Relaxed structures from a DFT study of randomly placed Li vacancies in Al3Li (Pm-3m); 5.8 per 100 lattice sites, or 23% of the Li sites

They can include metastable forms, forms that only their symmetry keeps from distorting, and reference structures, such as a clean host or a free molecule. Many lattices were held, and may come from another functional. Learned potentials proposed many of the starting structures, and made any amorphous part.

A periodic cell (156 Al and 40 Li atoms), relaxed in PBEsol with the lattice free:
196
Lattice="-0.0002 -11.9281 -7.9467 -0.0041 -7.9508 11.9182 -15.9293 -0.0028 0.0037" pbc="T T T"
Li -0.021 -11.917 -7.94
Al -13.941 -11.932 -5.961
Al -9.942 -11.916 -5.968
Al -11.93 -9.933 -5.965
Al -7.945 -9.884 -5.966
Al -3.999 -9.92 -5.968
Al -0.016 -9.935 -5.961
Al -5.94 -11.909 -5.939
Al -2.038 -11.923 -5.937
Al -13.937 -13.931 -3.973
Al -9.954 -13.92 -3.97
Al -5.945 -13.882 -3.976
Al -2.027 -13.894 -3.979
Li -11.934 -11.912 -3.965
Li -7.965 -11.929 -3.972
Li -0.006 -11.94 -3.984
Al -2.039 -9.962 -3.983
Al -13.934 -9.934 -3.968
Al -9.912 -9.897 -3.978
Al -5.975 -9.932 -3.986
Li -11.928 -7.943 -3.982
Li -4.004 -7.928 -3.987
Li -0.013 -7.947 -3.964
Al -13.937 -5.963 -3.96
Al -9.884 -5.979 -3.978
Al -9.921 -15.917 -1.952
Al -6.013 -15.898 -1.963
Al -11.936 -13.926 -1.983
Al -7.959 -13.934 -1.955
Al -3.995 -13.895 -2.007
Al -0.008 -13.916 -1.987
Al -13.931 -11.926 -1.984
Al -9.947 -11.916 -1.978
Al -5.954 -11.925 -2.014
Al -2.031 -11.93 -2.018
Al -3.998 -9.965 -2.021
Al -11.933 -9.899 -1.96
Al -7.957 -9.909 -2.016
Al -0.008 -9.94 -1.992
Al -2.001 -7.951 -1.989
Al -13.912 -7.948 -1.95
Al -9.944 -7.947 -1.996
Al -6.007 -7.949 -2.03
Al -11.938 -5.998 -1.959
Al -7.968 -5.972 -2.033
Al -3.994 -5.959 -1.993
Al 0.001 -5.935 -1.955
Al -13.972 -3.967 -1.955
Al -9.924 -3.988 -2.028
Al -6.014 -3.984 -2.024
Al -1.957 -3.967 -1.964
Li -11.949 -15.914 0.014
Li -3.987 -15.893 0.008
Li -0.007 -15.916 0.01
Al -13.94 -13.918 0.006
Al -9.911 -13.946 0.007
Al -6.004 -13.948 0.016
Al -2.009 -13.912 0.013
Li -4.002 -11.954 0.018
Li -11.934 -11.938 0.006
Li -7.954 -11.909 0.023
Li -0.013 -11.922 0.003
Al -2.012 -9.953 0.001
Al -13.906 -9.916 0.001
Al -9.973 -9.896 0.004
Al -5.974 -9.946 0.008
Li -7.961 -7.951 -0.004
Li -3.999 -7.964 -0.001
Li -0.008 -7.956 0.004
Al -13.93 -5.962 -0.004
Al -9.98 -6.01 -0.006
Al -5.986 -5.972 -0.004
Al -1.976 -5.933 -0.004
Li -11.936 -3.968 -0.022
Li -7.979 -4.005 0.004
Li -3.997 -3.965 -0.004
Al -13.976 -2.01 -0.01
Al -9.954 -1.988 -0.018
Al -5.977 -1.985 -0.008
Al -1.962 -2.01 -0.006
Al -11.942 -17.928 1.947
Al -3.997 -17.853 2.008
Al -0.009 -17.927 1.952
Al -7.96 -17.821 1.99
Al -13.938 -15.916 1.984
Al -9.91 -15.908 1.98
Al -5.991 -15.898 2.011
Al -2.026 -15.902 2.018
Al -7.956 -13.983 1.994
Al -11.928 -13.921 1.995
Al -0.008 -13.913 1.997
Al -5.95 -11.95 2.042
Al -13.928 -11.922 1.992
Al -9.942 -11.922 1.993
Al -2.034 -11.937 2.029
Al -3.996 -9.974 2.029
Al -11.934 -9.907 1.967
Al -7.961 -9.911 2.025
Al -0.003 -9.945 1.988
Al -9.952 -7.955 1.996
Al -5.998 -7.961 2.026
Al -2 -7.955 1.983
Al -13.911 -7.949 1.95
Al -11.943 -6.002 1.955
Al -7.973 -6.005 2.015
Al -3.989 -5.966 1.984
Al -15.926 -5.936 1.95
Al -13.961 -3.982 1.953
Al -9.957 -3.993 1.986
Al -5.977 -3.979 1.989
Al -1.973 -3.973 1.959
Al -11.946 -1.995 1.981
Al -7.96 -1.981 1.978
Al -3.984 -1.965 2.005
Al -0.007 -2.017 1.957
Al -4.002 -13.933 2.063
Li -7.957 -19.86 3.96
Al -13.941 -17.902 3.964
Al -9.918 -17.856 3.962
Al -2.036 -17.866 3.969
Al -5.977 -17.812 3.977
Li -11.931 -15.916 3.97
Li -0.011 -15.909 3.966
Al -9.907 -13.954 3.977
Al -5.982 -13.973 3.98
Al -13.927 -13.911 3.977
Al -2.045 -13.918 3.977
Li -7.966 -11.958 3.973
Li -11.909 -11.907 3.995
Li -0.006 -11.924 3.992
Al -5.987 -9.952 3.984
Al -2.018 -9.961 3.979
Al -13.928 -9.93 3.983
Al -9.919 -9.9 3.994
Li -15.925 -7.953 3.963
Li -11.953 -7.956 3.991
Li -3.983 -7.955 3.989
Al -13.936 -5.974 3.975
Al -9.924 -6.01 3.988
Al -6.018 -5.991 3.98
Al -1.989 -5.965 3.974
Li -11.935 -4.011 3.981
Li -7.961 -3.964 3.974
Li -4 -3.989 3.98
Li -0.012 -3.982 3.985
Al -6.003 -15.894 5.949
Al -2.042 -15.897 5.925
Al -4.012 -13.914 5.889
Al -5.989 -11.948 5.941
Al -2.034 -11.927 5.924
Al -4.003 -9.977 5.929
Al -6.025 -7.958 5.929
Al -13.939 -15.901 5.959
Al -9.886 -15.901 5.957
Al -11.921 -13.913 5.964
Al -7.956 -13.945 5.972
Al -0.009 -13.913 5.951
Al -13.928 -11.915 5.972
Al -9.904 -11.93 6.006
Al -15.93 -9.904 5.991
Al -11.931 -9.902 6.014
Al -7.965 -9.947 5.965
Al -13.935 -7.956 6.013
Al -9.934 -7.954 5.984
Al -1.981 -7.957 5.986
Al -15.93 -6.013 6
Al -11.935 -6.013 6.009
Al -7.97 -5.968 5.967
Al -4.001 -5.969 5.967
Al -13.935 -3.999 5.97
Al -1.999 -3.979 5.963
Al -6.043 -13.913 7.926
Al -2.005 -13.909 7.935
Li -3.984 -11.943 7.944
Li -0.009 -11.917 7.933
Al -6.012 -9.98 7.93
Al -9.946 -9.94 7.949
Al -1.976 -9.914 7.938
Li -4.028 -7.955 7.936
Al -1.983 -5.992 7.95
Al -6.018 -5.916 7.95
Li -11.958 -11.942 7.976
Al -13.95 -9.886 7.953
Li -7.96 -7.942 7.968
Al -13.939 -6.029 7.952
Al -9.938 -5.957 7.953
Al -7.97 -9.964 9.9
Al -11.953 -9.905 9.886
Al -3.989 -9.942 9.917
Al -0.006 -9.923 9.917
Al -13.949 -7.958 9.891
Al -1.977 -7.952 9.901
Al -9.975 -7.942 9.896
Al -5.983 -7.933 9.932
Li -11.957 -7.957 11.912
Li -3.982 -7.951 11.907

A periodic cell (156 Al and 40 Li atoms), relaxed in PBEsol with the lattice free:
196
Lattice="-11.9329 -7.9503 -3.984 -7.9515 3.9803 11.9303 -3.9809 11.9215 -7.9505" pbc="T T T"
Al -13.903 3.978 -9.977
Al -11.941 5.927 -9.975
Al -13.924 1.977 -7.957
Li -15.904 3.967 -7.967
Al -13.957 6.002 -7.968
Li -11.95 7.929 -7.973
Al -5.971 9.922 -7.955
Li -11.945 3.993 -7.938
Al -9.913 5.912 -7.945
Li -7.952 7.914 -7.941
Li -3.985 11.914 -7.949
Al -9.939 0.012 -5.968
Al -11.938 1.986 -5.97
Al -7.95 2.072 -5.968
Al -17.896 3.972 -5.98
Al -13.93 3.982 -5.969
Al -9.919 3.975 -5.956
Al -7.948 5.867 -5.961
Al -15.907 5.995 -6.002
Al -5.972 7.904 -5.966
Al -13.938 7.957 -5.968
Al -7.96 9.919 -5.963
Al -3.98 9.926 -5.966
Al -5.965 11.928 -5.962
Al -11.943 -2.018 -5.941
Al -13.96 -0.022 -5.942
Al -15.913 1.951 -5.945
Al -11.936 5.994 -5.937
Al -9.967 7.927 -5.936
Al -13.917 -1.987 -3.979
Al -9.982 -2.01 -3.978
Li -11.924 0.008 -3.977
Li -7.971 0.012 -3.973
Al -13.953 1.945 -3.981
Al -17.875 1.955 -3.987
Al -9.912 2.017 -3.979
Al -5.974 2.067 -3.983
Li -11.943 3.949 -3.978
Li -15.907 3.99 -3.99
Al -9.932 5.942 -3.986
Al -5.957 5.869 -3.98
Al -2.034 5.914 -3.969
Al -17.9 5.972 -3.987
Al -13.899 5.999 -3.987
Li -7.938 7.914 -3.976
Li -3.998 7.916 -3.983
Li -15.924 7.953 -3.969
Al -9.985 9.902 -3.982
Al -5.97 9.922 -3.975
Li -7.97 11.917 -3.969
Al -11.928 -5.92 -2.009
Al -13.844 -3.956 -1.998
Al -10.016 -3.971 -2.002
Al -11.932 -1.999 -1.995
Al -7.979 -1.992 -1.983
Al -15.883 -1.948 -2.025
Al -17.87 0 -2.026
Al -13.899 -0.005 -1.988
Al -9.983 -0.006 -1.955
Al -5.974 0.01 -1.996
Al -15.901 1.951 -2.02
Al -11.931 1.962 -1.97
Al -7.958 2.015 -2.015
Al -3.982 2.032 -2.025
Al -17.897 3.977 -1.995
Al -13.92 3.969 -1.996
Al -9.921 3.973 -2.019
Al -5.965 3.976 -2.018
Al -1.988 3.981 -1.973
Al -7.948 5.926 -2.026
Al -3.981 5.942 -1.984
Al -19.889 5.989 -1.968
Al -15.907 5.971 -1.992
Al -11.929 5.984 -2.038
Al -9.981 7.946 -2.032
Al -5.941 7.93 -1.966
Al -17.922 7.96 -1.968
Al -13.881 7.969 -2.033
Al -11.94 9.945 -2.008
Al -7.968 9.928 -1.988
Al -15.897 9.974 -2.018
Al -9.981 11.923 -1.963
Al -13.881 -5.922 -0.018
Li -15.883 -3.948 -0.028
Al -13.825 -1.972 -0.012
Al -10.035 -2.001 -0.001
Al -5.976 -1.998 0
Li -15.885 -0.004 0.008
Li -7.982 -0.018 0.018
Li -3.972 0.016 -0.007
Al -17.893 1.992 -0.008
Al -13.881 1.955 -0.001
Al -9.979 1.96 -0.002
Al -5.971 1.991 -0.005
Al -1.959 2.031 0.001
Li -19.906 3.966 -0.01
Li -15.909 3.979 -0.001
Li -11.926 3.991 -0.006
Li -7.95 3.975 -0.004
Li -3.977 3.975 0.014
Al -21.849 5.983 -0.006
Al -17.922 6.005 0
Al -13.917 5.975 -0.01
Al -9.947 5.965 -0.013
Al -5.936 5.99 -0.002
Li -11.94 7.948 -0.002
Li -7.989 7.95 -0.01
Li -15.876 7.977 -0.021
Al -17.915 9.904 0.001
Al -13.876 9.978 -0.007
Al -10 9.966 -0.005
Li -7.953 11.923 0.01
Al -9.97 13.89 0.006
Al -13.874 -3.958 1.943
Al -15.904 -5.957 1.971
Al -15.877 -1.98 1.978
Al -11.928 -1.974 1.983
Al -7.977 -2.03 2.008
Al -17.886 0.003 1.987
Al -13.84 0.002 1.986
Al -10.022 -0.011 1.98
Al -5.971 -0.007 1.986
Al -19.891 1.988 1.986
Al -15.889 1.992 1.988
Al -11.932 1.959 1.986
Al -7.973 1.982 1.983
Al -3.965 1.998 1.989
Al -21.882 3.961 1.985
Al -17.894 3.997 1.988
Al -13.913 3.992 1.99
Al -9.956 3.979 1.99
Al -5.964 3.984 1.986
Al -19.886 5.999 1.962
Al -15.903 6.018 2.013
Al -11.936 6.001 2.018
Al -7.96 5.972 1.987
Al -17.901 7.957 1.981
Al -13.906 7.96 2.013
Al -9.978 7.957 2.009
Al -15.895 9.892 2.019
Al -11.94 9.932 1.998
Al -7.966 9.933 1.982
Al -17.899 11.908 1.994
Al -13.89 11.909 1.975
Al -9.982 11.922 1.967
Al -11.931 13.889 1.966
Li -15.892 -3.97 3.963
Al -17.885 -1.986 3.983
Al -13.881 -1.951 3.973
Al -9.953 -1.974 3.962
Li -19.888 -0.002 3.97
Li -15.904 0.001 3.986
Li -7.969 0.003 3.959
Al -17.898 1.998 3.979
Al -13.881 1.965 3.975
Al -9.986 1.952 3.974
Al -5.97 1.991 3.977
Li -19.897 3.975 3.987
Li -15.888 4 3.985
Li -11.945 3.997 3.987
Li -7.972 3.966 3.985
Al -17.867 6.015 3.975
Al -9.977 6 3.983
Al -5.954 5.968 3.972
Al -13.92 6.055 3.981
Li -7.949 7.953 3.982
Al -13.913 9.851 3.985
Al -9.987 9.903 3.978
Li -11.937 11.91 3.995
Al -13.893 -0.001 5.94
Al -11.93 1.963 5.945
Al -17.867 -3.968 5.996
Al -15.904 -2.008 5.997
Al -19.882 -1.947 5.994
Al -17.918 0.005 5.999
Al -9.94 0.002 5.957
Al -15.902 1.996 5.963
Al -7.962 1.963 5.993
Al -13.92 4.012 5.965
Al -9.952 3.98 5.969
Al -5.96 3.979 5.969
Al -11.94 6.044 5.968
Al -7.956 5.965 5.967
Al -13.914 7.949 5.967
Al -9.978 7.953 5.964
Al -11.938 9.853 5.967
Li -11.935 3.985 7.941
Al -17.896 -1.979 7.953
Li -15.906 0.005 7.959
Li -11.941 -0.014 7.968
Al -13.922 1.996 7.952
Al -9.914 1.953 7.954
Li -7.953 3.998 7.979
Al -9.976 6.013 7.953
Al -11.926 1.988 9.939
Al -9.941 3.993 9.937

A periodic cell (156 Al and 40 Li atoms), relaxed in PBEsol with the lattice free:
196
Lattice="-3.9647 11.9393 0.0034 0.002 -0.0038 -15.89 -15.8811 -3.9871 0.0011" pbc="T T T"
Li -3.975 -0.012 -15.879
Al -9.942 1.98 -15.88
Al -5.986 2.013 -15.885
Li -11.925 3.97 -15.881
Li -3.952 3.967 -15.88
Al -9.895 5.938 -15.88
Al -5.982 5.937 -15.879
Li -11.936 7.944 -15.885
Li -3.956 7.952 -15.882
Al -13.933 3.953 -13.952
Al -15.839 -1.956 -13.887
Al -11.914 -1.959 -13.896
Al -7.965 -1.999 -13.916
Al -13.842 -0.007 -13.914
Al -9.992 -0.002 -13.916
Al -5.968 0.001 -13.907
Al -1.967 0.006 -13.903
Al -11.912 1.941 -13.913
Al -15.854 1.951 -13.906
Al -7.956 2.028 -13.917
Al -3.971 1.999 -13.909
Al -17.809 3.957 -13.944
Al -9.866 3.973 -13.909
Al -6.025 3.982 -13.907
Al -1.939 3.979 -13.888
Al -7.941 5.946 -13.89
Al -15.878 5.951 -13.943
Al -11.908 5.958 -13.916
Al -3.967 5.956 -13.906
Al -9.891 7.947 -13.875
Al -5.984 7.948 -13.874
Al -17.8 7.967 -13.944
Al -13.952 7.956 -13.949
Al -7.932 9.922 -13.878
Al -3.944 9.945 -13.915
Li -11.917 3.96 -11.953
Li -15.86 -3.98 -11.929
Al -9.964 -1.965 -11.932
Al -13.886 -1.918 -11.929
Li -7.947 -0.009 -11.939
Li -3.971 0.017 -11.92
Al -17.821 1.945 -11.928
Al -13.888 1.901 -11.938
Al -9.931 1.981 -11.945
Al -5.996 2.024 -11.932
Al -1.941 2.027 -11.926
Li -15.866 3.959 -11.921
Li -3.986 3.982 -11.926
Al -17.854 5.961 -11.929
Al -13.896 5.957 -11.937
Al -9.865 5.957 -11.933
Al -6.017 5.965 -11.929
Li -3.95 7.938 -11.929
Li -15.887 7.956 -11.921
Li -11.924 7.952 -11.931
Al -9.898 9.918 -11.925
Al -5.968 9.923 -11.923
Al -15.869 -1.956 -9.961
Al -11.915 -1.962 -9.966
Al -13.887 -0.004 -9.97
Al -9.951 -0.002 -9.974
Al -15.863 1.941 -9.965
Al -11.906 1.951 -9.979
Al -7.951 2.011 -9.974
Al -9.895 3.971 -9.985
Al -5.993 3.984 -9.968
Al -1.954 3.982 -9.954
Al -7.944 5.968 -9.984
Al -9.89 7.95 -9.971
Al -5.984 7.95 -9.969
Al -7.933 9.92 -9.962
Al -7.94 -1.995 -9.942
Al -5.961 0 -9.944
Al -1.977 0.006 -9.942
Al -3.969 1.998 -9.941
Al -17.859 3.961 -9.935
Al -13.883 3.955 -9.944
Al -15.874 5.958 -9.934
Al -11.897 5.957 -9.948
Al -3.971 5.96 -9.945
Al -17.863 7.967 -9.937
Al -13.89 7.957 -9.938
Al -3.966 9.944 -9.936
Al -9.935 1.982 -7.952
Al -9.927 5.962 -7.951
Al -5.956 5.968 -7.951
Li -15.875 -3.98 -7.932
Al -13.888 -1.99 -7.939
Al -9.934 -1.99 -7.946
Li -15.858 0.001 -7.919
Li -11.918 -0.011 -7.944
Li -7.956 0.004 -7.943
Li -3.97 -0.015 -7.95
Al -17.853 1.979 -7.939
Al -13.887 1.977 -7.936
Al -5.961 1.985 -7.947
Al -1.976 1.99 -7.939
Li -15.874 3.963 -7.945
Li -11.911 3.956 -7.943
Li -7.946 3.982 -7.948
Li -3.968 3.966 -7.944
Al -17.855 5.965 -7.939
Al -13.892 5.957 -7.941
Li -15.874 7.957 -7.945
Li -11.913 7.951 -7.939
Li -7.942 7.959 -7.935
Li -3.963 7.956 -7.94
Al -9.925 9.947 -7.941
Al -5.949 9.947 -7.941
Al -5.947 3.968 -5.952
Al -7.94 5.967 -5.952
Al -3.955 5.97 -5.952
Al -15.857 -2.005 -5.939
Al -11.908 -1.995 -5.931
Al -7.963 -1.989 -5.944
Al -13.851 -0.007 -5.901
Al -9.97 -0.004 -5.919
Al -5.94 -0.005 -5.926
Al -1.996 -0.005 -5.926
Al -3.966 1.946 -5.92
Al -15.864 2.001 -5.916
Al -11.918 1.966 -5.919
Al -7.949 1.976 -5.948
Al -17.817 3.976 -5.916
Al -13.927 3.973 -5.907
Al -9.939 3.97 -5.949
Al -1.974 3.974 -5.942
Al -15.87 5.958 -5.928
Al -11.93 5.964 -5.942
Al -17.805 7.95 -5.912
Al -13.94 7.954 -5.912
Al -9.934 7.961 -5.946
Al -5.946 7.966 -5.949
Al -7.937 9.98 -5.912
Al -3.942 9.953 -5.941
Al -13.799 -2.002 -3.96
Al -10.016 -1.991 -3.958
Al -17.819 2.013 -3.956
Al -5.937 1.956 -3.959
Al -1.994 1.953 -3.962
Li -7.946 3.961 -3.962
Li -3.963 3.976 -3.953
Al -17.762 5.96 -3.953
Al -13.985 5.964 -3.95
Al -9.937 5.963 -3.954
Al -5.948 5.964 -3.959
Li -3.945 7.972 -3.952
Al -9.919 9.975 -3.958
Al -5.957 9.978 -3.961
Li -15.858 -0.027 -3.943
Li -7.978 -0.003 -3.937
Al -13.887 1.985 -3.947
Al -9.97 1.959 -3.947
Li -11.928 3.983 -3.931
Li -19.79 7.948 -3.945
Li -7.942 7.949 -3.949
Li -11.951 7.959 -3.948
Al -15.823 -2.007 -1.984
Al -11.907 -1.978 -1.988
Al -7.995 -1.994 -1.979
Al -13.802 -0.003 -1.989
Al -10.018 0.003 -1.967
Al -5.952 -0.001 -2
Al -1.983 -0.002 -2.006
Al -3.969 1.947 -2.008
Al -15.857 2.008 -1.979
Al -11.919 1.969 -1.967
Al -17.777 3.971 -1.974
Al -13.967 3.971 -1.971
Al -5.977 3.971 -1.95
Al -1.964 3.971 -1.985
Al -15.875 5.933 -1.966
Al -11.947 5.967 -1.971
Al -3.952 5.968 -1.971
Al -17.729 7.949 -1.974
Al -14.014 7.953 -1.973
Al -9.941 7.958 -1.976
Al -5.943 7.966 -1.978
Al -7.937 9.988 -2.017
Al -3.917 9.953 -1.981
Al -7.957 2.011 -1.943
Al -9.911 3.975 -1.938
Al -7.938 5.938 -1.948
Li -15.838 -3.971 -0.006
Al -13.788 -1.985 -0.005
Al -10.031 -1.988 -0.001
Li -15.839 -0.021 -0.017
Li -7.975 -0.009 0.002
Al -17.812 2.005 0.001
Al -13.888 1.968 -0.005
Al -1.965 1.987 -0.004
Al -17.785 5.964 -0.003
Al -13.969 5.962 -0.001
Li -7.94 7.969 -0.005
Al -9.935 9.947 0.002
Al -5.94 9.955 0.002
